Relaxed structures from a DFT study of TaBr adsorbed on N-terminated ε-TaN(10-11)

They can include metastable forms and reference structures, such as a clean host or a free molecule. Learned potentials proposed many of the starting structures, and made any amorphous part.

A slab (BrN48Ta49), relaxed in rev-vdW-DF2 with the first 56 atoms held:
98
Lattice="10.7408 0 0 0 10.4199 0 0 0 25" pbc="T T F"
N 3.712 1.023 6
N 9.083 3.628 6
N 3.712 6.233 6
N 9.083 8.838 6
Ta 5.541 0 6.553
Ta 0.17 2.605 6.553
Ta 5.541 5.21 6.553
Ta 0.17 7.815 6.553
Ta 2.224 0 6.961
N 7.594 0.559 6.961
Ta 7.594 2.605 6.961
N 2.224 3.164 6.961
Ta 2.224 5.21 6.961
N 7.594 5.769 6.961
Ta 7.594 7.815 6.961
N 2.224 8.374 6.961
Ta 9.648 0 7.369
Ta 4.277 2.605 7.369
Ta 9.648 5.21 7.369
Ta 4.277 7.815 7.369
N 0.735 1.023 7.922
N 6.106 3.628 7.922
N 0.735 6.233 7.922
N 6.106 8.838 7.922
N 5.292 1.023 8.447
N 10.662 3.628 8.447
N 5.292 6.233 8.447
N 10.662 8.838 8.447
Ta 7.12 0 9
Ta 1.75 2.605 9
Ta 7.12 5.21 9
Ta 1.75 7.815 9
Ta 3.803 0 9.408
N 9.174 0.559 9.408
Ta 9.174 2.605 9.408
N 3.803 3.164 9.408
Ta 3.803 5.21 9.408
N 9.174 5.769 9.408
Ta 9.174 7.815 9.408
N 3.803 8.374 9.408
Ta 0.486 0 9.816
Ta 5.857 2.605 9.816
Ta 0.486 5.21 9.816
Ta 5.857 7.815 9.816
N 2.315 1.023 10.369
N 7.685 3.628 10.369
N 2.315 6.233 10.369
N 7.685 8.838 10.369
N 6.872 1.023 10.894
N 1.501 3.628 10.894
N 6.872 6.233 10.894
N 1.501 8.838 10.894
Ta 8.7 0 11.447
Ta 3.33 2.605 11.447
Ta 8.7 5.21 11.447
Ta 3.33 7.815 11.447
N 5.388 3.17 11.831
Ta 0.03 7.788 11.849
N 0.013 0.554 11.854
Ta 0.012 2.597 11.857
Ta 5.386 5.205 11.851
N 0.011 5.751 11.862
N 5.386 8.374 11.858
Ta 5.396 10.415 11.865
Ta 7.441 2.593 12.261
Ta 2.062 5.213 12.268
Ta 7.446 7.815 12.268
Ta 2.067 10.416 12.272
N 3.893 1.026 12.791
N 9.26 3.627 12.799
N 3.896 6.233 12.806
N 9.292 8.821 12.787
N 8.442 0.971 13.34
N 3.023 3.616 13.337
N 8.41 6.205 13.346
N 3.054 8.828 13.354
Ta 4.907 2.658 13.87
Ta 10.349 5.181 13.941
Ta 4.979 7.857 13.937
Ta 10.367 10.393 13.924
N 6.969 3.183 14.247
N 1.643 0.571 14.337
Ta 1.487 2.581 14.281
Ta 6.851 5.232 14.282
N 1.626 5.787 14.323
Ta 1.512 7.798 14.269
N 7.03 8.402 14.332
Ta 6.914 10.41 14.296
Ta 3.754 0.073 14.596
Ta 3.728 5.248 14.608
Ta 9.102 7.844 14.595
Ta 9.058 2.55 14.667
N 5.376 6.235 15.145
N 10.736 3.539 15.16
N 0.018 8.775 15.159
N 5.4 1.09 15.33
Ta 6.588 2.472 16.141
Br 6.721 2.918 18.553

A slab (BrN48Ta49), relaxed in rev-vdW-DF2 with the first 56 atoms held:
98
Lattice="10.7408 0 0 0 10.4199 0 0 0 25" pbc="T T F"
N 3.712 1.023 6
N 9.083 3.628 6
N 3.712 6.233 6
N 9.083 8.838 6
Ta 5.541 0 6.553
Ta 0.17 2.605 6.553
Ta 5.541 5.21 6.553
Ta 0.17 7.815 6.553
Ta 2.224 0 6.961
N 7.594 0.559 6.961
Ta 7.594 2.605 6.961
N 2.224 3.164 6.961
Ta 2.224 5.21 6.961
N 7.594 5.769 6.961
Ta 7.594 7.815 6.961
N 2.224 8.374 6.961
Ta 9.648 0 7.369
Ta 4.277 2.605 7.369
Ta 9.648 5.21 7.369
Ta 4.277 7.815 7.369
N 0.735 1.023 7.922
N 6.106 3.628 7.922
N 0.735 6.233 7.922
N 6.106 8.838 7.922
N 5.292 1.023 8.447
N 10.662 3.628 8.447
N 5.292 6.233 8.447
N 10.662 8.838 8.447
Ta 7.12 0 9
Ta 1.75 2.605 9
Ta 7.12 5.21 9
Ta 1.75 7.815 9
Ta 3.803 0 9.408
N 9.174 0.559 9.408
Ta 9.174 2.605 9.408
N 3.803 3.164 9.408
Ta 3.803 5.21 9.408
N 9.174 5.769 9.408
Ta 9.174 7.815 9.408
N 3.803 8.374 9.408
Ta 0.486 0 9.816
Ta 5.857 2.605 9.816
Ta 0.486 5.21 9.816
Ta 5.857 7.815 9.816
N 2.315 1.023 10.369
N 7.685 3.628 10.369
N 2.315 6.233 10.369
N 7.685 8.838 10.369
N 6.872 1.023 10.894
N 1.501 3.628 10.894
N 6.872 6.233 10.894
N 1.501 8.838 10.894
Ta 8.7 0 11.447
Ta 3.33 2.605 11.447
Ta 8.7 5.21 11.447
Ta 3.33 7.815 11.447
Ta 0.03 2.578 11.849
N 5.388 8.38 11.831
N 0.011 0.541 11.862
N 5.386 3.164 11.859
Ta 5.396 5.205 11.865
N 0.013 5.764 11.854
Ta 0.012 7.807 11.857
Ta 5.386 10.415 11.851
Ta 2.063 0.003 12.268
Ta 7.447 2.605 12.268
Ta 2.067 5.206 12.272
Ta 7.441 7.803 12.26
N 3.896 1.023 12.807
N 9.292 3.611 12.787
N 3.893 6.236 12.791
N 9.26 8.837 12.799
N 8.41 0.995 13.346
N 8.442 6.181 13.34
N 3.023 8.825 13.337
N 3.054 3.618 13.354
Ta 4.979 2.647 13.937
Ta 10.367 5.183 13.924
Ta 4.907 7.868 13.87
Ta 10.349 10.391 13.941
N 6.968 8.392 14.246
Ta 6.851 0.021 14.283
N 1.626 0.577 14.322
Ta 1.512 2.588 14.269
N 7.031 3.193 14.332
Ta 6.913 5.201 14.296
N 1.643 5.781 14.337
Ta 1.487 7.791 14.281
Ta 3.729 0.038 14.607
Ta 9.102 2.634 14.595
Ta 3.755 5.283 14.596
Ta 9.057 7.76 14.667
N 5.377 1.025 15.145
N 0.018 3.564 15.159
N 10.735 8.749 15.159
N 5.399 6.302 15.329
Ta 6.59 7.68 16.142
Br 6.743 8.073 18.561

A slab (BrN48Ta49), relaxed in rev-vdW-DF2 with the first 56 atoms held:
98
Lattice="10.7408 0 0 0 10.4199 0 0 0 25" pbc="T T F"
N 3.712 1.023 6
N 9.083 3.628 6
N 3.712 6.233 6
N 9.083 8.838 6
Ta 5.541 0 6.553
Ta 0.17 2.605 6.553
Ta 5.541 5.21 6.553
Ta 0.17 7.815 6.553
Ta 2.224 0 6.961
N 7.594 0.559 6.961
Ta 7.594 2.605 6.961
N 2.224 3.164 6.961
Ta 2.224 5.21 6.961
N 7.594 5.769 6.961
Ta 7.594 7.815 6.961
N 2.224 8.374 6.961
Ta 9.648 0 7.369
Ta 4.277 2.605 7.369
Ta 9.648 5.21 7.369
Ta 4.277 7.815 7.369
N 0.735 1.023 7.922
N 6.106 3.628 7.922
N 0.735 6.233 7.922
N 6.106 8.838 7.922
N 5.292 1.023 8.447
N 10.662 3.628 8.447
N 5.292 6.233 8.447
N 10.662 8.838 8.447
Ta 7.12 0 9
Ta 1.75 2.605 9
Ta 7.12 5.21 9
Ta 1.75 7.815 9
Ta 3.803 0 9.408
N 9.174 0.559 9.408
Ta 9.174 2.605 9.408
N 3.803 3.164 9.408
Ta 3.803 5.21 9.408
N 9.174 5.769 9.408
Ta 9.174 7.815 9.408
N 3.803 8.374 9.408
Ta 0.486 0 9.816
Ta 5.857 2.605 9.816
Ta 0.486 5.21 9.816
Ta 5.857 7.815 9.816
N 2.315 1.023 10.369
N 7.685 3.628 10.369
N 2.315 6.233 10.369
N 7.685 8.838 10.369
N 6.872 1.023 10.894
N 1.501 3.628 10.894
N 6.872 6.233 10.894
N 1.501 8.838 10.894
Ta 8.7 0 11.447
Ta 3.33 2.605 11.447
Ta 8.7 5.21 11.447
Ta 3.33 7.815 11.447
N 0.019 5.772 11.838
N 0.015 0.562 11.859
Ta 0.023 2.603 11.864
N 5.38 3.155 11.851
Ta 5.383 5.198 11.854
Ta 0.016 7.807 11.855
N 5.38 8.357 11.859
Ta 5.399 10.395 11.85
Ta 2.073 -0.001 12.27
Ta 7.433 2.599 12.267
Ta 2.073 5.198 12.27
Ta 7.435 7.822 12.264
N 3.916 1.006 12.789
N 9.257 3.632 12.789
N 3.896 6.224 12.805
N 9.27 8.841 12.804
N 3.067 3.578 13.332
N 8.395 6.225 13.329
N 3.033 8.807 13.346
N 8.424 1.014 13.351
Ta 10.348 0.043 13.938
Ta 4.993 2.581 13.922
Ta 10.262 5.266 13.875
Ta 4.985 7.791 13.94
N 1.656 0.595 14.332
Ta 1.53 2.604 14.3
N 7.006 3.167 14.34
Ta 6.871 5.185 14.275
N 1.606 5.791 14.286
Ta 1.476 7.845 14.297
N 7 8.398 14.319
Ta 6.877 10.408 14.269
Ta 3.728 0.022 14.596
Ta 9.098 2.676 14.59
Ta 9.095 7.857 14.604
Ta 3.72 5.142 14.668
N 5.4 6.169 15.143
N 5.38 0.962 15.161
N 0 8.845 15.155
N 10.723 3.703 15.34
Ta 1.311 4.963 16.099
Br 3.318 4.893 17.613
